Relaxed point defects in Mg3Ga3N5 (R3m)

Each is one defect in a periodic cell, named by the atoms that it adds and removes. Nearby atoms may have rearranged, and its site needn't be the most stable one. Unless it was free, the lattice is the bulk crystal's, which may come from another functional.

Ga in place of one Mg atom (Ga28Mg26N45, charge +1), loosely relaxed in r2SCAN:
99
Lattice="-4.973 -8.6135 0 4.973 -8.6135 0 1.6577 -4.7853 13.6244" pbc="T T T"
Mg 0 -13.398 0.954
Mg -1.657 -10.524 0.953
Mg 1.657 -10.526 0.955
Mg -3.311 -7.652 0.958
Mg -0.004 -7.654 0.959
Mg 3.311 -7.656 0.955
Mg -1.659 -4.786 0.959
Mg 1.654 -4.786 0.953
Mg -0.004 -1.916 0.954
N -0.004 -13.396 3.027
N -1.659 -10.526 3.026
N 1.653 -10.527 3.027
N -3.315 -7.655 3.031
N -0.003 -7.655 3.03
N 3.309 -7.653 3.03
N -1.662 -4.785 3.03
N 1.656 -4.785 3.027
N -0.002 -1.92 3.029
Ga -0.001 -17.228 3.489
Ga 1.655 -14.351 3.52
Ga -1.659 -14.35 3.52
Ga -3.311 -11.486 3.518
Ga -0.002 -11.483 3.525
Ga 3.308 -11.486 3.519
Ga -1.655 -8.614 3.52
Ga 1.651 -8.615 3.519
Ga -0.002 -5.74 3.524
N 0.008 -17.228 5.529
N -1.652 -14.356 5.568
N 1.663 -14.356 5.564
N -3.309 -11.484 5.564
N 0.008 -11.483 5.561
N 3.323 -11.482 5.565
N -1.651 -8.612 5.566
N 1.666 -8.61 5.564
N 0.005 -5.74 5.56
Ga 1.658 -16.272 5.973
Ga 0.007 -13.395 6.039
Ga 3.321 -13.399 6.035
Ga -1.649 -10.529 6.038
Ga 1.662 -10.526 6.04
Ga 4.98 -10.522 5.973
Ga 0.007 -7.653 6.034
Ga 3.329 -7.662 5.972
Ga 1.659 -4.785 6.032
N 1.584 -16.315 8.033
N -0.003 -13.409 8.036
N 3.31 -13.4 8.037
N -1.665 -10.527 8.036
N 1.665 -10.525 8.037
N 4.973 -10.446 8.035
N -0.002 -7.66 8.037
N 3.386 -7.699 8.035
N 1.655 -4.787 8.037
Mg -1.656 -14.37 8.052
Mg 1.654 -14.372 8.075
Mg -3.324 -11.477 8.065
Mg 0.002 -11.486 8.074
Mg 3.328 -11.477 8.069
Mg -1.671 -8.612 8.065
Mg 1.671 -8.61 8.074
Mg -0.002 -5.745 8.071
Ga 0 -17.229 8.159
Ga -0.001 -13.398 10.05
Ga 1.686 -16.259 10.134
Ga 3.322 -13.403 10.058
Ga 4.978 -10.557 10.134
Ga -1.651 -10.534 10.051
Ga 1.659 -10.533 10.052
Ga 0.002 -7.656 10.058
Ga 3.297 -7.643 10.134
Ga 1.658 -4.792 10.055
N 1.665 -20.105 10.511
N 0.006 -17.228 10.492
N 3.323 -17.232 10.51
N -1.656 -14.354 10.514
N 1.661 -14.354 10.507
N 4.977 -14.358 10.511
N 0.005 -11.487 10.508
N 3.319 -11.489 10.51
N 1.66 -8.616 10.509
Mg 1.67 -20.104 12.62
Mg 0.003 -17.226 12.627
Mg 3.328 -17.231 12.618
Mg 4.976 -14.355 12.614
Mg -1.655 -14.345 12.621
Mg 1.661 -14.345 12.618
Mg 0.003 -11.484 12.613
Mg 3.31 -11.489 12.619
Mg 1.653 -8.618 12.618
N 1.66 -16.269 13.555
N 0.001 -13.396 13.571
N 3.315 -13.397 13.571
N -1.656 -10.527 13.571
N 1.657 -10.527 13.571
N 4.974 -10.528 13.557
N 0.001 -7.656 13.571
N 3.315 -7.655 13.557
N 1.658 -4.784 13.577

Ga in place of one Mg atom (Ga28Mg26N45, charge -1), loosely relaxed in r2SCAN:
99
Lattice="-4.973 -8.6135 0 4.973 -8.6135 0 1.6577 -4.7853 13.6244" pbc="T T T"
Mg 0.002 -13.398 0.957
Mg -1.656 -10.525 0.955
Mg 1.658 -10.526 0.957
Mg -3.308 -7.653 0.958
Mg -0.002 -7.654 0.961
Mg 3.312 -7.656 0.953
Mg -1.658 -4.787 0.962
Mg 1.656 -4.787 0.955
Mg -0.001 -1.917 0.952
N -0.001 -13.396 3.016
N -1.658 -10.527 3.014
N 1.656 -10.526 3.016
N -3.311 -7.653 3.012
N -0.002 -7.654 3.018
N 3.31 -7.652 3.01
N -1.661 -4.785 3.019
N 1.657 -4.784 3.014
N -0.001 -1.92 3.01
Ga 0.001 -17.227 3.488
Ga -1.658 -14.351 3.522
Ga 1.656 -14.352 3.524
Ga -3.312 -11.486 3.522
Ga 0 -11.482 3.529
Ga 3.312 -11.486 3.522
Ga -1.655 -8.614 3.522
Ga 1.655 -8.612 3.522
Ga -0.001 -5.74 3.527
N 0.007 -17.226 5.492
N -1.651 -14.356 5.544
N 1.663 -14.357 5.547
N -3.31 -11.481 5.544
N 0.007 -11.482 5.548
N 3.325 -11.48 5.545
N -1.653 -8.61 5.544
N 1.67 -8.607 5.545
N 0.007 -5.74 5.543
Ga 1.65 -16.277 5.996
Ga 0.005 -13.397 6.049
Ga 3.321 -13.396 6.042
Ga -1.652 -10.524 6.048
Ga 1.666 -10.523 6.048
Ga 4.98 -10.51 5.997
Ga 0.006 -7.655 6.042
Ga 3.339 -7.661 5.998
Ga 1.664 -4.784 6.043
N 1.581 -16.315 8.015
N 0 -13.409 8.027
N 3.312 -13.4 8.025
N -1.664 -10.526 8.027
N 1.667 -10.524 8.027
N 4.974 -10.443 8.015
N -0.001 -7.661 8.025
N 3.389 -7.699 8.017
N 1.659 -4.786 8.026
Mg -1.652 -14.373 8.127
Mg 1.656 -14.376 8.12
Mg -3.326 -11.475 8.12
Mg 0.003 -11.486 8.105
Mg 3.332 -11.476 8.121
Mg -1.674 -8.61 8.123
Mg 1.675 -8.608 8.122
Mg 0 -5.744 8.111
Ga -0.002 -17.229 8.252
Ga 0.002 -13.394 10.079
Ga 3.319 -13.403 10.085
Ga -1.65 -10.535 10.078
Ga 1.652 -10.535 10.077
Ga 0 -7.654 10.085
Ga 1.653 -4.79 10.086
Ga 1.687 -16.257 10.191
Ga 4.974 -10.567 10.192
Ga 3.284 -7.643 10.192
N 1.667 -20.11 10.513
N -0.004 -17.232 10.486
N 3.325 -17.236 10.511
N 4.971 -14.359 10.511
N -1.661 -14.347 10.511
N 1.658 -14.348 10.512
N -0.002 -11.489 10.51
N 3.303 -11.496 10.512
N 1.642 -8.623 10.512
Mg 1.671 -20.103 12.612
Mg 0.004 -17.227 12.617
Mg 3.329 -17.233 12.611
Mg 4.976 -14.356 12.605
Mg -1.654 -14.345 12.611
Mg 1.661 -14.345 12.611
Mg 0.005 -11.484 12.603
Mg 3.307 -11.489 12.61
Mg 1.651 -8.621 12.611
N 1.66 -16.27 13.571
N 0.002 -13.397 13.581
N 3.316 -13.398 13.583
N -1.654 -10.528 13.582
N 1.657 -10.528 13.584
N 4.975 -10.528 13.571
N 0.001 -7.657 13.583
N 3.317 -7.656 13.57
N 1.66 -4.785 13.585
